Relaxed crystal structures

HgCdPCl2 (C2/m), relaxed in r2SCAN:
{"group": "C2/m", "cell": {"a": 8.606, "b": 7.904, "c": 7.828, "beta": 115.57}, "sites": [["Hg", "4e", 0.25, 0.25, 0], ["Cd", "4i", 0.1982, 0, 0.4377], ["P", "4i", 0.139, 0, 0.0909], ["Cl", "4h", 0, 0.2255, 0.5], ["Cl", "4i", 0.3968, 0, 0.775]]}

KCd4P3 (R-3m), relaxed in r2SCAN:
{"group": "R-3m", "cell": {"a": 4.366, "c": 35.685}, "sites": [["K", "3a", 0, 0, 0], ["P", "3b", 0, 0, 0.5], ["P", "6c", 0, 0, 0.2706], ["Cd", "6c", 0, 0, 0.1981], ["Cd", "6c", 0, 0, 0.409]]}

CsCdP (P63/mmc), relaxed in r2SCAN:
{"group": "P6_3/mmc", "cell": {"a": 4.432, "c": 11.566}, "sites": [["Cs", "2a", 0, 0, 0], ["Cd", "2d", "1/3", "2/3", 0.75], ["P", "2c", "1/3", "2/3", 0.25]]}

K2Cd2BP3 (Cmcm), relaxed in r2SCAN:
{"group": "Cmcm", "cell": {"a": 11.742, "b": 6.978, "c": 10.673}, "sites": [["K", "8e", 0.3406, 0, 0], ["Cd", "8g", 0.3406, 0.3548, 0.25], ["B", "4c", 0, 0.3428, 0.25], ["P", "4c", 0, 0.6175, 0.25], ["P", "8g", 0.1423, 0.2089, 0.25]]}

KNaCd2P2 (Pnnm), relaxed in r2SCAN:
{"group": "Pnnm", "cell": {"a": 9.257, "b": 7.636, "c": 4.331}, "sites": [["K", "2a", 0, 0, 0], ["Na", "2d", 0, 0.5, 0.5], ["Cd", "4g", 0.2478, 0.3253, 0], ["P", "4g", 0.2304, 0.6556, 0]]}

NaCdP (P63/mmc), relaxed in r2SCAN:
{"group": "P6_3/mmc", "cell": {"a": 4.36, "c": 8.224}, "sites": [["Na", "2a", 0, 0, 0], ["Cd", "2d", "1/3", "2/3", 0.75], ["P", "2c", "1/3", "2/3", 0.25]]}

KNa2Cd3P3 (P63/mcm), relaxed in r2SCAN:
{"group": "P6_3/mcm", "cell": {"a": 7.573, "c": 8.93}, "sites": [["K", "2b", 0, 0, 0], ["Na", "4d", "1/3", "2/3", 0], ["P", "6g", 0.3343, 0, 0.25], ["Cd", "6g", 0.6631, 0, 0.25]]}

Ba2CdP2 (Cmc21), relaxed in r2SCAN:
{"group": "Cmc2_1", "cell": {"a": 4.497, "b": 17.094, "c": 8.009}, "sites": [["Ba", "4a", 0, 0.2963, 0.54], ["Ba", "4a", 0, 0.4587, 0.2031], ["Cd", "4a", 0, 0.0947, 0.3494], ["P", "4a", 0, 0.0577, 0.0077], ["P", "4a", 0, 0.3293, -0.0736]]}
